Relaxed structures from a DFT study of the reaction O-MoCl4* + H2O → O-MoCl3(OH)* + HCl (co-reactant's ligand exchange; following O-H* + MoCl5 → O-MoCl4* + HCl; the grafted Mo is bonded to one O of the surface) on α-cristobalite SiO2(101) with 4.9 single silanols per nm²

They can include metastable forms and reference structures, such as a clean host or a free molecule. Learned potentials proposed many of the starting structures, and made any amorphous part.

A slab (Cl4H17MoO65Si32, net moment 1 μB), relaxed in r2SCAN+rVV10 with the first 40 atoms held:
119
Lattice="12.8567 0 0 -2.0524 12.6918 0 0 0 25" pbc="T T F"
H 7.08 2.814 6
H 3.353 5.987 6
H -0.375 9.16 6
H 8.755 12.333 6
H 1.73 0.184 6.474
H 10.859 3.357 6.474
H 7.132 6.53 6.474
H 3.405 9.703 6.474
O 5.86 1.102 7.332
O 2.133 4.275 7.332
O 11.262 7.448 7.332
O 7.535 10.621 7.332
Si 6.589 2.542 7.355
Si 2.862 5.715 7.355
Si -0.866 8.888 7.355
Si 8.264 12.061 7.355
Si 2.254 0.294 7.843
O 9.266 0.518 7.774
Si 11.383 3.467 7.843
O 5.539 3.691 7.774
Si 7.656 6.64 7.843
O 1.812 6.864 7.774
Si 3.929 9.813 7.843
O 10.942 10.037 7.774
O 0 2.816 7.898
O 9.129 5.989 7.898
O 5.402 9.162 7.898
O 1.675 12.335 7.898
Si 5.232 0.017 8.345
O 2.383 1.84 8.29
Si 1.505 3.19 8.345
O 11.512 5.013 8.29
Si 10.634 6.363 8.345
O 7.785 8.186 8.29
Si 6.907 9.536 8.345
O 4.058 11.358 8.29
O 7.806 2.577 8.414
O 4.078 5.75 8.414
O 0.351 8.923 8.414
O 9.48 12.096 8.414
Si 9.109 1.72 8.848
Si 1.648 8.064 8.846
Si 10.777 11.238 8.85
O 10.408 2.678 8.863
Si 5.378 4.891 8.856
O 6.678 5.85 8.863
O 2.952 9.02 8.868
O -0.771 12.187 8.866
O 5.242 0.643 9.836
O 1.536 3.847 9.813
O 10.669 7.012 9.82
O 6.905 10.165 9.835
O 8.95 1.128 10.341
O 1.429 7.478 10.333
O 10.557 10.663 10.342
O 5.208 4.31 10.355
O 0.206 2.096 11.23
O 9.247 5.333 11.233
Si 4.653 0.402 11.317
Si 0.912 3.552 11.266
Si 10.031 6.747 11.275
O 5.552 8.489 11.333
Si 6.32 9.914 11.315
O 1.867 11.645 11.331
O -0.163 4.7 11.631
O 9.019 7.943 11.646
O 3.609 1.567 11.703
O 5.295 11.098 11.718
Si 9.499 1.352 11.85
Si 5.727 4.487 11.883
Si 1.963 7.609 11.851
O -0.265 10.168 11.948
Si -1.742 10.824 11.853
O 3.446 6.997 11.991
O 10.966 0.722 12.063
O 7.205 3.875 12.084
O 9.617 2.918 12.21
O 5.84 6.051 12.281
O 2.099 9.168 12.288
Si 1.251 10.535 12.321
O -1.574 12.373 12.268
O 5.86 0.453 12.389
Si 12.512 1.07 12.365
O 2.1 3.626 12.355
Si 8.745 4.269 12.354
O 11.211 6.749 12.382
Si 4.96 7.396 12.371
O 7.521 9.961 12.391
O 8.46 0.592 12.826
Si 3.386 2.751 12.799
O 4.699 3.697 12.847
Si -0.356 5.85 12.757
O 0.958 6.793 12.811
Si 8.815 9.08 12.785
O 10.116 10.04 12.847
Si 5.132 12.303 12.78
O -0.155 1.753 13.827
O 8.942 4.912 13.834
O 1.352 11.15 13.841
O 4.954 8.006 13.885
H 0.718 1.662 14.234
O 2.958 2.164 14.241
H 9.839 4.876 14.192
O -0.724 5.178 14.191
O 8.446 8.419 14.218
H 5.809 8.137 14.312
O 4.926 11.637 14.26
H -0.293 4.35 14.425
H 8.944 7.653 14.517
H 3.55 1.597 14.762
H 3.898 10.397 14.796
H 3.283 8.96 14.901
H 4.58 12.244 14.936
Cl 0.234 8.839 15.319
O 3.223 9.853 15.272
Mo 1.307 10.859 15.67
Cl 4.683 0.167 15.982
Cl -0.619 11.989 16.056
Cl 1.765 10.287 17.819

A slab (Cl4H15MoO64Si32, net moment 1 μB), relaxed in r2SCAN+rVV10 with the first 40 atoms held:
116
Lattice="12.8567 0 0 -2.0524 12.6918 0 0 0 25" pbc="T T F"
H 7.08 2.814 6
H 3.353 5.987 6
H -0.375 9.16 6
H 8.755 12.333 6
H 1.73 0.184 6.474
H 10.859 3.357 6.474
H 7.132 6.53 6.474
H 3.405 9.703 6.474
O 5.86 1.102 7.332
O 2.133 4.275 7.332
O 11.262 7.448 7.332
O 7.535 10.621 7.332
Si 6.589 2.542 7.355
Si 2.862 5.715 7.355
Si -0.866 8.888 7.355
Si 8.264 12.061 7.355
Si 2.254 0.294 7.843
O 9.266 0.518 7.774
Si 11.383 3.467 7.843
O 5.539 3.691 7.774
Si 7.656 6.64 7.843
O 1.812 6.864 7.774
Si 3.929 9.813 7.843
O 10.942 10.037 7.774
O 0 2.816 7.898
O 9.129 5.989 7.898
O 5.402 9.162 7.898
O 1.675 12.335 7.898
Si 5.232 0.017 8.345
O 2.383 1.84 8.29
Si 1.505 3.19 8.345
O 11.512 5.013 8.29
Si 10.634 6.363 8.345
O 7.785 8.186 8.29
Si 6.907 9.536 8.345
O 4.058 11.358 8.29
O 7.806 2.577 8.414
O 4.078 5.75 8.414
O 0.351 8.923 8.414
O 9.48 12.096 8.414
Si 1.65 8.065 8.846
Si 10.775 11.24 8.848
Si 9.102 1.718 8.85
O 10.409 2.669 8.865
Si 5.378 4.893 8.853
O 6.681 5.847 8.864
O 2.95 9.024 8.867
O -0.77 12.186 8.867
O 5.264 0.638 9.84
O 1.532 3.807 9.836
O 10.66 6.992 9.832
O 6.974 10.17 9.821
O 8.875 1.135 10.336
O 1.452 7.491 10.344
O 10.547 10.672 10.341
O 5.181 4.329 10.35
O 5.543 8.477 11.227
Si 4.668 0.402 11.318
O 0.169 2.109 11.315
Si 0.934 3.532 11.308
O 9.329 5.264 11.28
Si 10.053 6.709 11.301
Si 6.341 9.885 11.27
O 1.815 11.673 11.288
O 5.309 11.079 11.604
O 3.658 1.586 11.712
O -0.113 4.712 11.673
O 9.011 7.877 11.687
Si 9.446 1.284 11.843
O 10.917 0.63 11.929
Si 5.737 4.506 11.864
Si 2.006 7.643 11.854
O -0.298 10.173 11.947
Si 11.071 10.828 11.859
O 7.203 3.852 11.997
O 3.482 7.034 12.009
O 9.586 2.837 12.268
O 5.865 6.063 12.28
Si 5.016 7.429 12.349
O 2.105 9.215 12.273
Si 1.219 10.548 12.252
O -1.63 12.365 12.322
O 5.839 0.352 12.429
Si 12.417 1.044 12.38
O 2.118 3.58 12.401
Si 8.732 4.209 12.362
O 11.252 6.731 12.392
O 7.495 9.878 12.393
O 8.435 0.499 12.832
Si 3.438 2.751 12.831
O 4.724 3.732 12.849
Si -0.288 5.88 12.774
O 0.995 6.862 12.837
Si 8.812 9.032 12.815
O 10.096 10.013 12.839
Si 5.122 12.183 12.767
O 5.228 8.05 13.834
O 1.309 11.205 13.796
O 12.485 1.613 13.889
O 8.783 4.833 13.856
H 5.031 8.98 14.004
H -0.414 2.557 14.064
O 4.935 11.328 14.134
H 9.638 5.045 14.24
O -0.513 5.142 14.211
O 3.135 2.155 14.294
O 8.661 8.42 14.3
H 7.841 7.958 14.499
H 3.807 1.68 14.794
H 4.515 11.748 14.897
H -0.173 5.576 14.997
Cl -0.263 9.147 15.3
Mo 1.217 10.894 15.556
Cl 2.749 12.643 16.068
Cl 2.698 9.467 16.471
Cl -0.285 11.971 16.819

A slab (Cl3H16MoO65Si32, net moment 1 μB), relaxed in r2SCAN+rVV10 with the first 40 atoms held:
117
Lattice="12.8567 0 0 -2.0524 12.6918 0 0 0 25" pbc="T T F"
H 7.08 2.814 6
H 3.353 5.987 6
H -0.375 9.16 6
H 8.755 12.333 6
H 1.73 0.184 6.474
H 10.859 3.357 6.474
H 7.132 6.53 6.474
H 3.405 9.703 6.474
O 5.86 1.102 7.332
O 2.133 4.275 7.332
O 11.262 7.448 7.332
O 7.535 10.621 7.332
Si 6.589 2.542 7.355
Si 2.862 5.715 7.355
Si -0.866 8.888 7.355
Si 8.264 12.061 7.355
Si 2.254 0.294 7.843
O 9.266 0.518 7.774
Si 11.383 3.467 7.843
O 5.539 3.691 7.774
Si 7.656 6.64 7.843
O 1.812 6.864 7.774
Si 3.929 9.813 7.843
O 10.942 10.037 7.774
O 0 2.816 7.898
O 9.129 5.989 7.898
O 5.402 9.162 7.898
O 1.675 12.335 7.898
Si 5.232 0.017 8.345
O 2.383 1.84 8.29
Si 1.505 3.19 8.345
O 11.512 5.013 8.29
Si 10.634 6.363 8.345
O 7.785 8.186 8.29
Si 6.907 9.536 8.345
O 4.058 11.358 8.29
O 7.806 2.577 8.414
O 4.078 5.75 8.414
O 0.351 8.923 8.414
O 9.48 12.096 8.414
Si 1.647 8.064 8.848
Si 10.775 11.24 8.844
Si 9.107 1.718 8.855
O 10.408 2.675 8.863
Si 5.377 4.893 8.857
O 6.681 5.847 8.864
O 2.95 9.021 8.868
O -0.77 12.185 8.867
O 5.255 0.639 9.84
O 1.539 3.833 9.82
O 10.652 7.004 9.825
O 6.96 10.152 9.831
O 1.42 7.492 10.342
O 10.535 10.671 10.332
O 8.938 1.138 10.353
O 5.182 4.337 10.361
O 0.145 2.109 11.221
Si 4.648 0.387 11.31
Si 0.892 3.546 11.264
O 9.26 5.314 11.263
Si 10.022 6.742 11.287
O 5.501 8.496 11.266
Si 6.321 9.893 11.285
O 1.819 11.646 11.272
O -0.151 4.722 11.623
O 5.311 11.111 11.604
O 3.617 1.562 11.699
O 8.998 7.932 11.657
Si 11.067 10.843 11.845
Si 9.443 1.338 11.882
Si 5.694 4.521 11.891
Si 1.95 7.618 11.863
O -0.315 10.171 11.941
O 3.431 7.014 11.999
O 10.921 0.722 12.102
O 7.167 3.894 12.071
O 9.551 2.899 12.267
O 5.798 6.074 12.321
O 2.063 9.188 12.297
Si 1.206 10.539 12.253
O -1.603 12.392 12.264
O 5.813 0.363 12.427
Si 12.468 1.083 12.365
O 2.064 3.574 12.372
Si 8.704 4.271 12.379
O 11.213 6.759 12.38
Si 4.947 7.444 12.374
O 7.469 9.887 12.417
O 8.404 0.55 12.837
Si 3.381 2.741 12.796
O 4.668 3.713 12.848
Si -0.361 5.857 12.762
O 0.94 6.823 12.835
Si 8.809 9.062 12.812
O 10.066 10.08 12.837
Si 5.107 12.212 12.768
O -0.175 1.775 13.824
O 1.28 11.23 13.772
O 8.825 4.925 13.857
O 5.095 8.063 13.863
H 5.011 9.013 14.012
O 4.925 11.357 14.135
H 0.71 1.711 14.208
O 2.988 2.13 14.245
H 9.711 5.064 14.214
O -0.706 5.158 14.187
H -0.403 4.253 14.322
O 8.715 8.426 14.29
H 8.072 7.73 14.449
H 3.641 1.67 14.79
H 4.52 11.782 14.903
Cl -0.258 9.242 15.469
Mo 1.163 11.055 15.559
Cl 4.773 0.092 16.029
O 2.338 9.968 16.517
H 2.04 9.051 16.605
Cl -0.432 12.271 16.599

A slab (Cl3H16MoO65Si32, net moment 1 μB), relaxed in r2SCAN+rVV10 with the first 40 atoms held:
117
Lattice="12.8567 0 0 -2.0524 12.6918 0 0 0 25" pbc="T T F"
H 7.08 2.814 6
H 3.353 5.987 6
H -0.375 9.16 6
H 8.755 12.333 6
H 1.73 0.184 6.474
H 10.859 3.357 6.474
H 7.132 6.53 6.474
H 3.405 9.703 6.474
O 5.86 1.102 7.332
O 2.133 4.275 7.332
O 11.262 7.448 7.332
O 7.535 10.621 7.332
Si 6.589 2.542 7.355
Si 2.862 5.715 7.355
Si -0.866 8.888 7.355
Si 8.264 12.061 7.355
Si 2.254 0.294 7.843
O 9.266 0.518 7.774
Si 11.383 3.467 7.843
O 5.539 3.691 7.774
Si 7.656 6.64 7.843
O 1.812 6.864 7.774
Si 3.929 9.813 7.843
O 10.942 10.037 7.774
O 0 2.816 7.898
O 9.129 5.989 7.898
O 5.402 9.162 7.898
O 1.675 12.335 7.898
Si 5.232 0.017 8.345
O 2.383 1.84 8.29
Si 1.505 3.19 8.345
O 11.512 5.013 8.29
Si 10.634 6.363 8.345
O 7.785 8.186 8.29
Si 6.907 9.536 8.345
O 4.058 11.358 8.29
O 7.806 2.577 8.414
O 4.078 5.75 8.414
O 0.351 8.923 8.414
O 9.48 12.096 8.414
Si 1.646 8.063 8.847
Si 10.776 11.239 8.845
Si 9.108 1.72 8.855
O 10.409 2.675 8.863
Si 5.378 4.895 8.86
O 6.681 5.847 8.863
O 2.95 9.02 8.868
O -0.77 12.186 8.866
O 5.245 0.622 9.848
O 1.538 3.839 9.818
O 10.657 7.013 9.82
O 6.967 10.143 9.834
O 1.404 7.485 10.334
O 10.543 10.667 10.334
O 8.939 1.15 10.357
O 5.188 4.356 10.373
O 0.152 2.108 11.213
O 9.244 5.325 11.236
Si 4.643 0.392 11.325
Si 0.887 3.55 11.259
Si 10.013 6.749 11.273
O 5.481 8.518 11.287
Si 6.318 9.904 11.285
O 1.793 11.662 11.33
O -0.17 4.715 11.616
O 8.989 7.94 11.637
O 5.327 11.145 11.573
O 3.629 1.586 11.699
Si 9.442 1.361 11.886
Si 5.684 4.552 11.908
Si 1.935 7.61 11.853
Si 11.057 10.845 11.852
O 3.415 7 11.974
O -0.329 10.17 11.98
O 10.919 0.747 12.11
O 7.158 3.931 12.102
O 9.542 2.923 12.271
O 5.782 6.105 12.347
O 2.054 9.179 12.281
Si 1.195 10.53 12.292
O -1.614 12.396 12.261
O 5.816 0.367 12.435
Si 12.471 1.093 12.364
O 2.057 3.588 12.371
Si 8.702 4.299 12.375
O 11.197 6.758 12.373
Si 4.911 7.466 12.385
O 7.458 9.889 12.426
O 8.402 0.576 12.843
Si 3.376 2.759 12.797
Si -0.379 5.854 12.753
O 0.926 6.81 12.822
Si 8.798 9.054 12.806
O 10.043 10.089 12.838
Si 5.12 12.225 12.755
O 4.655 3.74 12.859
O -0.161 1.786 13.82
O 8.867 4.985 13.838
O 1.284 11.155 13.84
O 4.963 8.107 13.871
H 5.04 9.062 13.992
O 4.97 11.326 14.098
H 0.737 1.75 14.178
O 2.974 2.138 14.24
H 9.763 5.047 14.193
O -0.742 5.16 14.177
H -0.395 4.277 14.345
H 8.317 7.504 14.345
O 8.698 8.383 14.266
H 3.614 1.639 14.767
H 4.654 11.729 14.916
Cl 0.628 8.741 15.581
Mo 1.595 10.831 15.587
Cl 4.864 0.142 15.967
H 3.109 9.02 16.178
O 3.152 9.988 16.18
Cl 0.042 11.554 17.055

A slab (Cl3H16MoO65Si32, net moment 1 μB), relaxed in r2SCAN+rVV10 with the first 40 atoms held:
117
Lattice="12.8567 0 0 -2.0524 12.6918 0 0 0 25" pbc="T T F"
H 7.08 2.814 6
H 3.353 5.987 6
H -0.375 9.16 6
H 8.755 12.333 6
H 1.73 0.184 6.474
H 10.859 3.357 6.474
H 7.132 6.53 6.474
H 3.405 9.703 6.474
O 5.86 1.102 7.332
O 2.133 4.275 7.332
O 11.262 7.448 7.332
O 7.535 10.621 7.332
Si 6.589 2.542 7.355
Si 2.862 5.715 7.355
Si -0.866 8.888 7.355
Si 8.264 12.061 7.355
Si 2.254 0.294 7.843
O 9.266 0.518 7.774
Si 11.383 3.467 7.843
O 5.539 3.691 7.774
Si 7.656 6.64 7.843
O 1.812 6.864 7.774
Si 3.929 9.813 7.843
O 10.942 10.037 7.774
O 0 2.816 7.898
O 9.129 5.989 7.898
O 5.402 9.162 7.898
O 1.675 12.335 7.898
Si 5.232 0.017 8.345
O 2.383 1.84 8.29
Si 1.505 3.19 8.345
O 11.512 5.013 8.29
Si 10.634 6.363 8.345
O 7.785 8.186 8.29
Si 6.907 9.536 8.345
O 4.058 11.358 8.29
O 7.806 2.577 8.414
O 4.078 5.75 8.414
O 0.351 8.923 8.414
O 9.48 12.096 8.414
Si 5.382 4.897 8.845
Si 1.648 8.063 8.849
Si 10.778 11.24 8.843
Si 9.105 1.717 8.853
O 10.409 2.671 8.864
O 6.681 5.852 8.862
O 2.948 9.024 8.866
O -0.771 12.191 8.866
O 1.543 3.806 9.836
O 10.654 7.017 9.819
O 6.965 10.176 9.819
O 5.203 0.608 9.859
O 8.903 1.133 10.343
O 5.212 4.326 10.342
O 1.445 7.47 10.338
O 10.569 10.661 10.33
O 5.458 8.541 11.212
O 0.169 2.122 11.306
Si 0.916 3.554 11.299
O 9.347 5.285 11.268
Si 10.046 6.743 11.289
Si 6.306 9.92 11.262
Si 4.661 0.42 11.367
O 1.806 11.701 11.473
O -0.12 4.74 11.642
O 5.314 11.147 11.591
O 8.981 7.893 11.664
O 3.662 1.623 11.775
Si 5.779 4.568 11.841
Si 9.47 1.305 11.853
Si 1.991 7.61 11.853
Si 11.085 10.813 11.85
O 10.942 0.653 11.974
O 7.23 3.901 12.03
O 3.469 6.993 12.001
O -0.298 10.143 11.984
O 5.901 6.132 12.213
O 9.606 2.861 12.25
Si 4.988 7.458 12.325
O 2.115 9.183 12.255
O -1.588 12.361 12.287
O 5.88 0.443 12.423
Si 12.458 1.039 12.373
O 2.095 3.612 12.409
Si 8.772 4.241 12.371
O 11.251 6.799 12.366
O 7.448 9.873 12.396
Si 1.216 10.503 12.358
Si 3.459 2.858 12.808
O 4.734 3.834 12.826
Si -0.336 5.89 12.767
O 0.977 6.838 12.841
Si 8.782 9.044 12.797
O 10.051 10.042 12.799
Si 5.133 12.236 12.771
O 8.466 0.526 12.852
O -0.262 1.699 13.848
O 5.195 8.055 13.817
O 8.871 4.867 13.858
H 5.004 8.983 13.999
O 1.263 10.964 13.957
O 4.911 11.38 14.13
H 9.746 5.042 14.224
O -0.711 5.214 14.194
O 8.671 8.443 14.287
O 3.264 2.362 14.355
H -0.313 4.366 14.414
H 0.138 1.159 14.546
H 7.892 7.923 14.504
H 4.076 2.061 14.798
H 4.41 11.787 14.851
H 2.305 1.328 15.189
O 1.776 0.545 15.511
Cl -1.361 10.571 15.501
Mo 0.655 11.63 15.521
Cl 4.724 0.223 15.886
Cl 1.173 10.609 17.473

A slab (Cl3H16MoO65Si32, net moment 1 μB), relaxed in r2SCAN+rVV10 with the first 40 atoms held:
117
Lattice="12.8567 0 0 -2.0524 12.6918 0 0 0 25" pbc="T T F"
H 7.08 2.814 6
H 3.353 5.987 6
H -0.375 9.16 6
H 8.755 12.333 6
H 1.73 0.184 6.474
H 10.859 3.357 6.474
H 7.132 6.53 6.474
H 3.405 9.703 6.474
O 5.86 1.102 7.332
O 2.133 4.275 7.332
O 11.262 7.448 7.332
O 7.535 10.621 7.332
Si 6.589 2.542 7.355
Si 2.862 5.715 7.355
Si -0.866 8.888 7.355
Si 8.264 12.061 7.355
Si 2.254 0.294 7.843
O 9.266 0.518 7.774
Si 11.383 3.467 7.843
O 5.539 3.691 7.774
Si 7.656 6.64 7.843
O 1.812 6.864 7.774
Si 3.929 9.813 7.843
O 10.942 10.037 7.774
O 0 2.816 7.898
O 9.129 5.989 7.898
O 5.402 9.162 7.898
O 1.675 12.335 7.898
Si 5.232 0.017 8.345
O 2.383 1.84 8.29
Si 1.505 3.19 8.345
O 11.512 5.013 8.29
Si 10.634 6.363 8.345
O 7.785 8.186 8.29
Si 6.907 9.536 8.345
O 4.058 11.358 8.29
O 7.806 2.577 8.414
O 4.078 5.75 8.414
O 0.351 8.923 8.414
O 9.48 12.096 8.414
Si 5.38 4.895 8.846
Si 1.65 8.063 8.845
Si 10.777 11.241 8.844
Si 9.104 1.718 8.853
O 10.41 2.67 8.865
O 6.681 5.85 8.861
O 2.948 9.025 8.867
O -0.771 12.19 8.867
O 5.215 0.627 9.849
O 1.534 3.798 9.839
O 10.666 6.999 9.829
O 6.964 10.18 9.818
O 8.901 1.138 10.346
O 5.197 4.32 10.336
O 1.454 7.465 10.334
O 10.562 10.662 10.332
O 5.495 8.511 11.205
O 0.186 2.109 11.347
Si 0.949 3.538 11.318
O 9.355 5.247 11.261
Si 10.057 6.702 11.294
Si 6.323 9.901 11.266
Si 4.659 0.429 11.353
O 1.807 11.7 11.399
O 5.315 11.106 11.623
O -0.11 4.715 11.664
O 8.995 7.852 11.677
O 3.655 1.613 11.778
Si 5.763 4.536 11.839
Si 2.018 7.622 11.839
Si 11.09 10.794 11.849
Si 9.462 1.289 11.858
O 10.938 0.642 11.97
O 7.22 3.859 11.983
O 3.488 6.997 11.999
O -0.285 10.136 11.955
O 5.916 6.102 12.209
O 2.139 9.197 12.227
O 9.602 2.84 12.287
Si 5.018 7.433 12.32
Si 1.231 10.513 12.3
O -1.6 12.336 12.311
O 5.874 0.413 12.411
Si 12.453 1.014 12.383
O 2.124 3.604 12.413
Si 8.746 4.214 12.357
O 11.252 6.733 12.389
O 7.479 9.856 12.387
O 4.729 3.822 12.829
Si -0.286 5.881 12.767
O 0.993 6.87 12.836
Si 8.798 9.013 12.799
O 10.082 9.992 12.801
Si 5.122 12.216 12.781
O 8.462 0.501 12.85
Si 3.471 2.817 12.871
O 8.791 4.86 13.841
O 5.235 8.035 13.811
O -0.249 1.536 13.921
O 1.296 11.011 13.89
H 5.007 8.954 14
H 12.38 2.45 14.124
O -0.516 5.139 14.202
H 9.64 5.102 14.22
O 4.895 11.383 14.154
O 8.666 8.414 14.29
O 3.401 2.345 14.39
H 7.847 7.96 14.509
H 2.767 1.725 14.786
H 4.416 11.792 14.886
H -0.169 5.56 14.992
H 0.979 0.425 15.391
Cl -1.375 10.587 15.514
Mo 0.752 11.458 15.537
O 1.924 0.443 15.624
Cl 2.623 12.644 16.239
Cl 1.238 9.932 17.158
